Relaxed structures from a DFT study of interstitial H near the interface of amorphous HfO2 on amorphous InGaZn4O7

They can include metastable forms and reference structures, such as a clean host or a free molecule. Learned potentials proposed many of the starting structures, and made any amorphous part.

A periodic cell (Ga11HHf40In11O157Zn44, net moment 1 μB), relaxed in r2SCAN:
264
Lattice="11 0 0 0 11 0 0 0 26.5684" pbc="T T T"
O 4.375 8.598 0.133
O 10.946 7.093 0.534
O 2.946 6.446 0.654
In 1.471 2.479 0.853
O 6.76 8.944 0.905
O 9.709 9.471 0.856
Zn 7.323 7.081 1.087
Zn 0.148 10.758 1.05
O 6.165 5.521 1.308
Zn 5.885 1.76 1.422
O 1.278 4.445 1.467
Zn 2.851 8.334 1.453
O 1.853 9.933 1.472
O 5.157 10.947 1.522
In 7.982 10.48 1.578
O 10.849 1.536 2.02
Zn 4.416 5.977 1.971
Zn 3.317 0.018 2.163
Zn 10.175 7.907 2.159
O 7.775 1.402 2.319
O 2.615 1.815 2.481
Zn 5.527 9.108 2.502
O 5.365 3.212 2.554
O 8.888 4.068 2.62
Zn 6.908 4.306 2.666
O 8.427 7.224 2.737
Ga 9.287 2.305 2.774
O 4.225 7.768 2.871
Zn 1.463 5.141 3.212
O 3.438 5.382 3.605
O 0.111 6.488 3.626
O 7.045 9.919 3.574
Zn 0.971 1.781 3.714
In 3.727 3.174 3.747
O 10.241 9.146 3.9
In 9.041 5.654 4.037
O 3.992 10.544 4.017
Zn 5.798 0.209 4.377
O 1.703 3.477 4.431
Zn 8.207 8.63 4.396
O 9.94 1.814 4.518
O 7.096 4.816 4.589
Ga 3.599 7.011 4.599
O 2.178 8.334 4.572
Ga 0.391 7.934 4.751
Zn 10.12 10.879 4.793
O 5.037 2.02 5.022
O 1.257 0.265 5.113
Ga 2.733 10.007 5.174
Zn 6.395 3.301 5.465
O 8.247 7.135 5.596
O 5.039 7.354 5.699
O 10.054 4.894 5.776
Zn 1.067 4.66 5.888
Zn 6.5 6.089 6.031
Zn 9.566 3.012 6.095
O 2.389 6.076 6.237
O 8.957 10.275 6.223
O 6.031 10.813 6.387
Ga 1.178 1.363 6.636
O 0.083 7.881 6.568
O 7.784 2.356 6.739
Zn 5.379 8.956 6.714
Zn 4.694 1.28 6.766
O 0.464 3.014 6.948
O 5.352 4.475 6.85
O 3.279 9.461 6.898
Ga 7.729 0.429 6.954
In 9.456 6.464 7.172
O 2.853 1.127 7.388
Zn 3.714 5.281 7.451
Zn 2.003 7.667 7.522
Zn 10.34 9.495 7.503
O 0.034 0.382 7.718
O 7.635 5.503 7.942
O 6.358 8.344 8.335
In 6.603 3.627 8.386
O 5.228 2.003 8.509
Ga 2.66 10.482 8.454
Zn 0.655 3.987 8.694
O 10.643 5.622 8.72
O 7.71 0.221 8.781
O 3.455 6.938 8.836
O 1.345 9.171 8.763
O 2.618 4.168 8.856
O 9.446 8.191 8.909
Zn 3.32 2.375 9.193
Ga 0.231 1.054 9.418
Zn 4.63 8.378 9.426
In 6.686 6.465 9.54
Zn 5.761 0.503 9.579
O 4.177 10.262 9.595
O 2.027 0.782 9.831
In 7.695 9.321 9.846
O 10.764 2.725 9.899
O 5.33 4.902 10.006
Ga 10.021 6.699 10.058
O 7.378 3.153 10.401
In 3.292 5.525 10.428
O 10.125 0.023 10.452
Zn 8.205 1.369 10.455
In 0.181 9.232 10.53
O 6.048 8.022 10.837
H 10.928 4.514 10.947
O 8.399 6.209 10.857
O 6.875 0.004 11.125
O 4.034 2.168 11.053
O 0.455 7.231 11.094
Zn 5.574 3.393 11.362
In 3.386 0.068 11.538
Zn 8.449 4.36 11.539
O 8.961 8.911 11.521
O 10.439 4.502 11.78
Zn 10.693 2.478 11.862
O 1.681 9.824 11.972
O 2.229 4.671 12.054
O 3.754 6.89 12.108
Zn 2.142 7.957 12.189
O 8.999 1.606 12.343
Zn 9.289 10.656 12.301
Zn 2.694 2.752 12.381
Zn 8.317 7.431 12.581
Ga 5.194 7.99 12.555
O 4.715 9.769 12.597
O 1.032 1.817 13.011
Zn 6.354 10.846 12.987
Zn 0.492 5.596 13.062
O 5.129 4.061 13.162
O 6.563 7.08 13.422
O 3.72 0.967 13.482
O 8.196 4.172 13.491
Zn 3.464 5.178 13.595
O 6.522 1.681 13.816
O 1.409 7.197 13.781
Zn 1.053 10.92 13.762
Ga 8.241 2.359 13.912
Zn 6.489 5.129 13.939
O 9.608 6.684 13.855
O 10.226 10.018 13.875
O 7.187 9.634 14.278
O 2.928 3.259 14.367
Zn 10.757 8.18 14.362
O 10.919 4.314 14.628
Zn 4.077 10.299 14.624
Hf 4.779 2.288 14.688
O 4.521 8.258 14.746
O 2.176 9.775 14.925
Hf 1.125 2.752 15.005
O 9.321 1.565 15.182
Hf 9.272 5.293 15.344
O 3.099 5.796 15.435
Hf 2.588 7.753 15.449
Hf 8.758 10.358 15.384
Hf 6.509 7.877 15.537
O 7.258 5.92 15.595
O 0.976 0.922 15.66
O 4.761 0.736 16.035
O 5.082 3.811 16.044
O 8.485 8.36 16.095
O 8.183 3.765 16.181
O 0.652 7.933 16.171
O 7.542 0.488 16.544
O 10.268 10.007 16.62
O 1.841 3.362 16.813
Hf 1.321 10.322 16.905
O 5.378 6.601 17.01
O 5.89 9.135 17.019
Hf 3.386 4.686 17.129
O 9.802 6.04 17.123
Hf 8.737 2.094 17.226
O 2.903 8.816 17.213
Hf 6.593 4.734 17.366
Hf 10.111 8.043 17.48
Hf 5.847 0.106 17.67
O 10.238 3.534 18.049
O 1.969 0.736 18.118
Hf 4.479 7.956 18.198
O 10.162 1.043 18.29
O 7.243 2.893 18.317
O 2.975 6.272 18.328
Hf 0.905 2.333 18.517
O 4.886 4.301 18.504
O 7.673 5.826 18.729
O 0.337 9.408 18.656
O 8.743 8.684 18.91
O 7.497 0.318 19.003
O 4.735 9.908 18.973
O 5.093 1.516 19.212
O 2.306 3.829 19.222
Hf 9.552 5.126 19.186
O 0.263 6.849 19.299
Hf 9.355 10.62 19.57
O 5.623 7.434 19.835
Hf 4.181 3.251 20.086
Hf 1.821 5.689 20.097
Hf 7.198 2.003 20.321
Hf 7.651 7.709 20.298
O 8.641 3.645 20.374
Hf 1.065 8.793 20.394
O 0.62 2.013 20.514
O 2.729 7.579 20.647
O 2.387 10.33 20.573
Hf 4.347 10.989 20.564
O 10.932 4.682 20.732
O 8.975 1.132 20.847
O 8.962 6.412 20.933
O 5.888 3.431 21.107
O 10.866 10.358 21.059
O 3.325 1.69 21.184
O 3.562 5.01 21.196
O 8.34 9.524 21.28
O 6.156 0.527 21.431
Hf 10.002 2.751 21.571
Hf 4.677 7.378 21.676
Hf 1.572 0.737 21.846
O 4.693 9.45 21.891
O 10.943 7.983 22.052
O 6.695 7.992 22.16
O 1.389 5.928 22.312
Hf 10.195 5.902 22.477
O 5.738 5.885 22.64
O 7.838 2.535 22.663
Hf 6.572 10.045 22.722
O 10.824 1.154 22.947
O 1.712 3.229 22.947
Hf 9.874 9.868 22.851
Hf 6.529 4.067 22.977
O 1.62 9.714 23.002
Hf 2.932 4.66 23.139
O 10.285 3.945 23.203
O 8.259 5.481 23.434
O 3.561 7.278 23.368
Hf 1.531 7.702 23.453
O 4.608 3.474 23.628
O 8.27 10.884 23.559
O 2.356 0.979 23.785
O 8.826 8.257 23.771
Hf 7.092 7.073 24.091
O 5.711 0.581 24.222
Hf 0.52 2.458 24.496
O 10.945 6.712 24.458
O 6.043 8.882 24.505
Hf 7.739 1.5 24.66
O 10.764 9.669 24.736
Hf 4.05 1.871 24.848
Zn 9.122 4.139 24.9
O 2.443 5.659 24.852
O 7.171 3.571 24.972
Hf 1.829 10.415 25.005
O 9.527 2.084 25.107
O 5.587 6.101 25.25
O 2.129 8.394 25.28
Hf 3.895 7.141 25.475
O 2.383 2.901 25.585
Hf 9.841 8.083 25.634
O 10.964 4.098 25.73
O 3.651 0.013 25.765
O 8.179 6.985 25.896
O 0.803 0.866 26.047
Hf 5.543 10.165 26.067
O 7.271 0.372 26.315
Zn 5.893 4.382 26.265
O 5.107 2.577 26.366
Hf 1.086 5.616 26.405

A periodic cell (Ga11HHf40In11O157Zn44, net moment 1 μB), relaxed in r2SCAN:
264
Lattice="11 0 0 0 11 0 0 0 26.5684" pbc="T T T"
O 4.385 8.603 0.113
O 10.943 7.11 0.543
O 2.948 6.456 0.64
In 1.482 2.506 0.845
O 6.761 8.964 0.912
O 9.707 9.49 0.865
Zn 7.331 7.105 1.11
Zn 0.141 10.784 1.052
O 6.168 5.545 1.31
Zn 5.89 1.786 1.437
Zn 2.86 8.357 1.436
O 1.865 9.963 1.419
O 1.281 4.469 1.462
O 5.167 10.969 1.52
In 7.981 10.503 1.588
O 10.853 1.567 2.015
Zn 4.417 6.001 1.966
Zn 3.32 0.044 2.144
Zn 10.157 7.922 2.171
O 7.79 1.436 2.309
O 2.624 1.845 2.473
Zn 5.532 9.13 2.515
O 5.384 3.242 2.572
O 8.896 4.118 2.653
Zn 6.919 4.352 2.684
Ga 9.293 2.353 2.77
O 8.415 7.253 2.771
O 4.222 7.793 2.857
Zn 1.457 5.165 3.209
O 3.435 5.409 3.597
O 0.107 6.508 3.633
O 7.041 9.951 3.578
Zn 0.976 1.824 3.705
In 3.728 3.206 3.745
O 10.249 9.175 3.89
O 3.987 10.574 4.002
In 9.039 5.703 4.097
Zn 5.789 0.24 4.374
O 1.703 3.51 4.437
O 9.951 1.872 4.515
Zn 8.21 8.695 4.459
O 7.093 4.865 4.608
Ga 3.598 7.035 4.594
O 2.181 8.358 4.55
Ga 0.396 7.96 4.746
Zn 10.127 10.932 4.731
O 5.033 2.054 5.026
O 1.253 0.287 5.09
Ga 2.733 10.028 5.162
Zn 6.379 3.347 5.467
O 8.256 7.189 5.655
O 5.044 7.373 5.683
O 10.048 4.961 5.841
Zn 1.046 4.706 5.888
Zn 9.559 3.07 6.098
Zn 6.518 6.133 6.067
O 8.907 10.339 6.121
O 2.386 6.103 6.24
O 6.014 10.835 6.383
Ga 1.174 1.382 6.61
O 0.09 7.932 6.557
O 7.778 2.395 6.737
Zn 5.364 8.974 6.707
Zn 4.678 1.299 6.759
Ga 7.707 0.473 6.932
O 0.464 3.03 6.949
O 5.365 4.51 6.873
O 3.293 9.474 6.876
In 9.463 6.577 7.286
O 2.841 1.124 7.364
Zn 10.257 9.564 7.408
Zn 3.717 5.313 7.452
Zn 1.974 7.685 7.534
O 10.99 0.419 7.683
O 7.663 5.505 7.976
O 6.335 8.312 8.316
In 6.611 3.625 8.389
Ga 2.678 10.475 8.44
O 5.229 2.003 8.505
Zn 0.699 3.981 8.677
O 10.692 5.622 8.727
O 7.712 0.233 8.758
O 3.446 6.923 8.838
O 9.445 8.4 8.809
O 1.366 9.189 8.761
O 2.648 4.165 8.864
Zn 3.333 2.372 9.202
Ga 0.27 1.038 9.376
Zn 4.627 8.352 9.42
Zn 5.74 0.496 9.58
In 6.711 6.435 9.576
O 4.182 10.24 9.589
O 2.056 0.795 9.801
In 7.681 9.295 9.766
O 10.88 2.721 9.988
O 5.343 4.878 10.036
O 7.385 3.102 10.405
In 3.303 5.519 10.439
Ga 10.212 6.174 10.384
In 0 9.121 10.387
Zn 8.174 1.306 10.459
O 10.189 0.11 10.55
O 6.042 7.987 10.833
O 8.405 6.142 10.891
H 10.934 4.002 11.04
O 4.051 2.12 11.056
O 0.517 7.229 11.082
O 6.856 10.943 11.107
Zn 5.571 3.355 11.366
In 3.346 0.012 11.53
O 8.945 8.875 11.467
Zn 8.437 4.255 11.586
O 10.452 4.658 11.596
Zn 10.672 1.927 11.804
O 1.608 9.807 11.916
O 2.246 4.618 12.063
O 3.724 6.873 12.116
Zn 2.09 7.96 12.174
O 8.906 1.504 12.407
Zn 2.708 2.699 12.381
Zn 9.154 10.535 12.367
Ga 5.176 7.957 12.549
Zn 8.297 7.403 12.551
O 4.699 9.733 12.588
O 1.06 1.74 13.014
Zn 6.32 10.835 12.983
Zn 0.609 5.453 13.082
O 5.128 4.024 13.173
O 6.554 7.054 13.416
O 3.741 0.929 13.475
O 8.195 4.116 13.506
Zn 3.479 5.136 13.606
Zn 1.049 10.81 13.726
O 9.575 6.642 13.831
O 1.41 7.134 13.779
O 6.51 1.651 13.853
Zn 6.483 5.104 13.93
O 10.211 9.951 13.898
Ga 8.229 2.315 13.994
O 7.225 9.622 14.244
O 2.906 3.209 14.365
Zn 10.75 8.099 14.355
O 10.923 4.258 14.577
Zn 4.072 10.264 14.618
Hf 4.763 2.256 14.704
O 4.53 8.226 14.745
O 2.183 9.715 14.9
Hf 1.105 2.677 15.003
O 9.371 1.54 15.221
Hf 9.262 5.239 15.296
O 3.103 5.751 15.441
Hf 2.595 7.71 15.437
Hf 8.774 10.308 15.421
Hf 6.517 7.847 15.532
O 0.992 0.845 15.645
O 7.254 5.884 15.581
O 4.739 0.707 16.049
O 5.063 3.782 16.06
O 8.48 8.33 16.106
O 8.164 3.709 16.157
O 0.659 7.907 16.168
O 7.535 0.476 16.525
O 10.272 9.962 16.68
O 1.824 3.311 16.801
Hf 1.33 10.265 16.904
O 5.4 6.6 17.005
O 5.897 9.127 17.011
Hf 3.368 4.647 17.142
O 9.784 5.99 17.061
O 2.925 8.792 17.191
Hf 8.733 2.064 17.256
Hf 6.598 4.726 17.362
Hf 10.138 7.971 17.503
Hf 5.846 0.093 17.663
O 10.235 3.499 18.05
O 1.961 0.69 18.121
Hf 4.492 7.948 18.189
O 10.177 1.013 18.302
O 7.255 2.916 18.334
O 2.971 6.261 18.319
Hf 0.908 2.296 18.512
O 4.891 4.313 18.506
O 7.691 5.835 18.717
O 0.411 9.308 18.676
O 8.764 8.673 18.915
O 7.519 0.35 18.982
O 4.741 9.903 18.979
O 5.104 1.519 19.208
O 2.312 3.825 19.19
Hf 9.571 5.113 19.166
O 0.183 6.706 19.194
Hf 9.347 10.611 19.584
O 5.624 7.423 19.834
Hf 4.191 3.263 20.086
Hf 1.803 5.68 20.075
Hf 7.211 2.022 20.331
Hf 7.659 7.69 20.287
O 8.647 3.649 20.393
O 0.631 2.02 20.514
Hf 1.118 8.863 20.451
Hf 4.376 0.009 20.567
O 2.718 7.569 20.639
O 2.412 10.374 20.611
O 10.935 4.667 20.746
O 8.98 1.139 20.853
O 8.961 6.4 20.938
O 5.892 3.445 21.11
O 10.87 10.389 21.061
O 3.352 1.711 21.192
O 3.534 4.985 21.199
O 8.344 9.527 21.278
O 6.178 0.533 21.431
Hf 10.013 2.759 21.575
Hf 4.685 7.384 21.678
Hf 1.591 0.791 21.874
O 4.716 9.456 21.882
O 10.953 7.979 22.04
O 6.708 7.986 22.154
O 1.384 5.919 22.315
Hf 10.191 5.902 22.478
O 5.732 5.891 22.635
O 7.829 2.544 22.671
Hf 6.604 10.035 22.71
O 1.687 3.178 22.914
Hf 9.9 9.88 22.864
O 10.827 1.155 22.965
Hf 6.52 4.077 22.988
O 1.589 9.711 23.002
Hf 2.895 4.624 23.132
O 10.279 3.949 23.215
O 8.256 5.488 23.446
O 3.565 7.315 23.366
Hf 1.53 7.691 23.461
O 4.595 3.479 23.626
O 8.285 10.895 23.555
O 2.39 0.962 23.795
O 8.838 8.27 23.773
Hf 7.101 7.085 24.098
O 5.717 0.603 24.23
Hf 0.498 2.466 24.514
O 10.94 6.722 24.468
O 6.067 8.903 24.496
Hf 7.737 1.505 24.657
O 2.431 5.674 24.827
O 10.762 9.693 24.759
Hf 4.061 1.875 24.859
Zn 9.112 4.152 24.91
O 7.163 3.575 24.981
Hf 1.835 10.418 25.021
O 9.521 2.098 25.126
O 5.593 6.107 25.244
O 2.123 8.396 25.285
Hf 3.899 7.143 25.465
O 2.375 2.926 25.56
Hf 9.839 8.102 25.646
O 10.957 4.116 25.737
O 3.659 0.025 25.782
O 8.176 7.008 25.908
O 0.808 0.887 26.046
Hf 5.554 10.176 26.068
O 7.281 0.38 26.313
Zn 5.895 4.396 26.278
O 5.092 2.6 26.387
Hf 1.082 5.64 26.4

A periodic cell (Ga11HHf40In11O157Zn44, charge +1), relaxed in HSE06:
264
Lattice="11 0 0 0 11 0 0 0 26.5684" pbc="T T T"
O 4.389 8.621 0.124
O 10.948 7.112 0.537
O 2.951 6.483 0.647
In 1.49 2.503 0.851
O 6.786 8.969 0.896
O 9.726 9.497 0.867
Zn 7.351 7.102 1.099
Zn 0.177 10.78 1.054
O 6.181 5.545 1.308
Zn 5.925 1.787 1.397
Zn 2.864 8.375 1.423
O 1.302 4.466 1.46
O 1.867 9.965 1.535
O 5.17 10.978 1.507
In 7.998 10.509 1.55
Zn 4.433 6.034 1.946
O 10.894 1.575 2.022
Zn 3.337 0.067 2.171
Zn 10.188 7.924 2.168
O 7.844 1.421 2.29
O 2.651 1.872 2.473
Zn 5.555 9.162 2.482
O 5.439 3.213 2.584
O 8.928 4.112 2.672
Zn 6.948 4.365 2.677
Ga 9.33 2.351 2.755
O 8.454 7.23 2.775
O 4.257 7.818 2.854
Zn 1.512 5.174 3.198
O 3.49 5.43 3.607
O 7.075 9.946 3.563
Zn 1.015 1.849 3.72
In 3.772 3.213 3.719
O 0.146 6.5 3.655
O 10.281 9.165 3.916
O 4.022 10.585 4.019
In 9.086 5.686 4.105
Zn 5.822 0.231 4.384
O 1.768 3.532 4.43
Zn 8.234 8.634 4.38
O 9.992 1.876 4.497
O 7.133 4.875 4.601
Ga 3.672 7.078 4.556
O 2.221 8.35 4.596
Zn 10.157 10.938 4.715
Ga 0.431 7.949 4.761
O 5.049 2.083 5.04
O 1.31 0.305 5.105
Ga 2.768 10.034 5.167
Zn 6.404 3.368 5.473
O 8.31 7.183 5.666
O 5.08 7.4 5.695
Zn 1.077 4.678 5.898
O 10.081 4.955 5.853
Zn 6.563 6.156 6.033
Zn 9.606 3.057 6.086
O 8.956 10.447 6.143
O 2.392 6.08 6.279
O 6.059 10.857 6.383
O 0.113 7.931 6.567
Ga 1.231 1.341 6.657
O 7.81 2.435 6.742
Zn 5.414 8.994 6.741
Zn 4.714 1.307 6.768
O 0.499 2.98 6.926
O 5.447 4.549 6.882
O 3.338 9.512 6.879
Ga 7.724 0.525 6.954
In 9.517 6.559 7.309
O 2.897 1.138 7.427
Zn 3.764 5.297 7.403
Zn 10.231 9.565 7.361
Zn 2.028 7.658 7.527
O 0.196 0.274 7.746
O 7.732 5.514 8.034
In 6.662 3.661 8.405
O 6.425 8.357 8.369
O 5.306 2.042 8.486
Ga 2.697 10.455 8.459
Zn 0.718 3.888 8.696
O 10.739 5.564 8.736
O 7.744 0.283 8.764
O 3.583 6.914 8.8
O 9.456 8.39 8.759
O 2.695 4.146 8.859
O 1.526 9.064 8.85
Zn 3.383 2.348 9.209
Zn 4.708 8.372 9.43
Ga 0.296 0.927 9.467
In 6.84 6.461 9.623
O 4.235 10.246 9.579
Zn 5.746 0.578 9.66
O 10.773 2.61 9.837
In 7.763 9.367 9.766
O 2.094 0.756 9.861
O 5.463 4.878 10.032
In 3.479 5.527 10.34
In 10.996 8.954 10.292
Zn 8.271 1.339 10.438
O 7.435 3.117 10.404
O 10.159 10.881 10.413
Ga 10.335 5.922 10.457
O 8.512 6.083 10.93
O 6.019 7.896 10.87
O 4.187 2.007 11.017
O 0.535 7.138 11.086
O 6.923 10.957 11.101
Zn 5.633 3.317 11.366
O 8.926 8.851 11.476
In 3.35 10.886 11.504
Zn 8.481 4.244 11.639
H 1.437 4.476 11.665
O 10.63 4.574 11.75
Zn 10.738 2.567 11.788
O 2.4 4.41 11.822
O 1.612 9.747 11.934
O 3.69 6.755 12.144
Zn 2.047 7.886 12.199
Zn 9.392 10.601 12.237
O 9.067 1.597 12.313
Zn 2.826 2.481 12.405
Zn 8.29 7.408 12.57
Ga 5.143 7.878 12.584
O 4.706 9.669 12.573
Zn 6.349 10.762 12.943
O 1.027 1.81 12.96
O 5.128 4.017 13.143
Zn 0.16 5.645 13.313
O 3.725 0.888 13.444
O 6.548 7.014 13.438
O 8.189 4.096 13.543
Zn 3.478 5.109 13.617
Zn 1.04 10.843 13.692
O 6.518 1.622 13.79
O 1.349 7.116 13.816
Ga 8.252 2.27 13.892
O 10.178 9.984 13.876
Zn 6.492 5.071 13.962
O 9.535 6.668 13.952
O 2.925 3.21 14.317
O 7.156 9.583 14.283
Zn 10.73 8.188 14.434
Zn 4.045 10.224 14.62
Hf 4.787 2.23 14.691
O 10.841 4.245 14.717
O 4.489 8.179 14.725
O 2.146 9.688 14.902
Hf 1.108 2.691 14.967
O 9.284 1.518 15.208
O 3.058 5.732 15.43
Hf 8.716 10.324 15.386
Hf 9.211 5.246 15.475
Hf 2.554 7.693 15.477
O 0.989 0.858 15.575
O 7.226 5.881 15.632
Hf 6.48 7.844 15.551
O 4.731 0.684 16.014
O 5.048 3.753 16.036
O 8.456 8.338 16.122
O 8.13 3.729 16.238
O 0.631 7.88 16.209
O 7.491 0.457 16.531
O 10.262 9.97 16.584
O 1.802 3.305 16.774
Hf 1.304 10.3 16.887
O 5.346 6.583 17.018
O 5.843 9.11 17.009
Hf 3.337 4.629 17.134
O 9.775 6.034 17.21
O 2.885 8.8 17.208
Hf 8.678 2.039 17.265
Hf 6.54 4.705 17.403
Hf 10.088 8.053 17.513
Hf 5.815 0.081 17.673
O 1.925 0.735 18.072
O 10.193 3.504 18.059
Hf 4.452 7.933 18.21
O 10.139 1.02 18.277
O 2.94 6.248 18.287
O 7.208 2.888 18.356
Hf 0.869 2.325 18.51
O 4.837 4.266 18.497
O 0.289 9.443 18.659
O 7.619 5.792 18.751
O 8.71 8.691 18.917
O 7.501 0.345 18.976
O 4.73 9.884 18.978
O 5.061 1.488 19.207
O 2.288 3.823 19.172
Hf 9.479 5.074 19.219
O 0.317 6.935 19.353
Hf 9.349 10.616 19.585
O 5.621 7.439 19.842
Hf 4.147 3.23 20.095
Hf 1.823 5.697 20.076
Hf 7.176 1.99 20.342
Hf 7.637 7.715 20.313
O 8.614 3.633 20.405
Hf 1.05 8.772 20.379
O 0.609 2.008 20.51
O 2.758 7.579 20.601
O 2.376 10.321 20.554
Hf 4.33 10.976 20.56
O 10.921 4.691 20.71
O 8.966 1.132 20.848
O 8.967 6.416 20.91
O 5.858 3.42 21.104
O 10.859 10.348 21.063
O 3.304 1.672 21.18
O 3.525 4.979 21.176
O 8.333 9.525 21.282
O 6.139 0.514 21.422
Hf 10.001 2.734 21.58
Hf 4.67 7.407 21.678
Hf 1.559 0.714 21.837
O 4.686 9.459 21.906
O 10.932 7.998 22.069
O 6.689 8.002 22.167
O 1.381 5.958 22.298
Hf 10.201 5.905 22.456
O 5.713 5.896 22.632
O 7.807 2.529 22.658
Hf 6.564 10.054 22.736
O 10.826 1.172 22.939
Hf 9.86 9.866 22.852
O 1.71 3.277 22.976
Hf 6.516 4.083 22.962
O 1.63 9.729 22.994
Hf 2.934 4.698 23.136
O 10.274 3.958 23.186
O 8.25 5.504 23.409
O 3.535 7.276 23.354
Hf 1.509 7.719 23.467
O 4.599 3.498 23.627
O 8.263 10.893 23.559
O 2.349 1.005 23.771
O 8.812 8.283 23.789
Hf 7.093 7.083 24.098
O 5.715 0.592 24.223
Hf 0.527 2.477 24.496
O 10.936 6.725 24.463
O 6.032 8.892 24.501
Hf 7.739 1.522 24.644
O 10.781 9.66 24.722
Hf 4.047 1.895 24.846
O 7.171 3.593 24.95
Zn 9.125 4.153 24.886
O 2.438 5.69 24.857
Hf 1.836 10.442 24.982
O 9.526 2.109 25.091
O 5.581 6.125 25.247
O 2.142 8.426 25.275
Hf 3.893 7.171 25.462
O 2.387 2.908 25.595
Hf 9.841 8.096 25.637
O 3.654 0.034 25.748
O 10.972 4.114 25.727
O 8.188 6.987 25.898
O 0.813 0.879 26.042
Hf 5.548 10.19 26.06
O 7.268 0.404 26.31
Zn 5.899 4.409 26.251
O 5.109 2.606 26.359
Hf 1.085 5.633 26.403
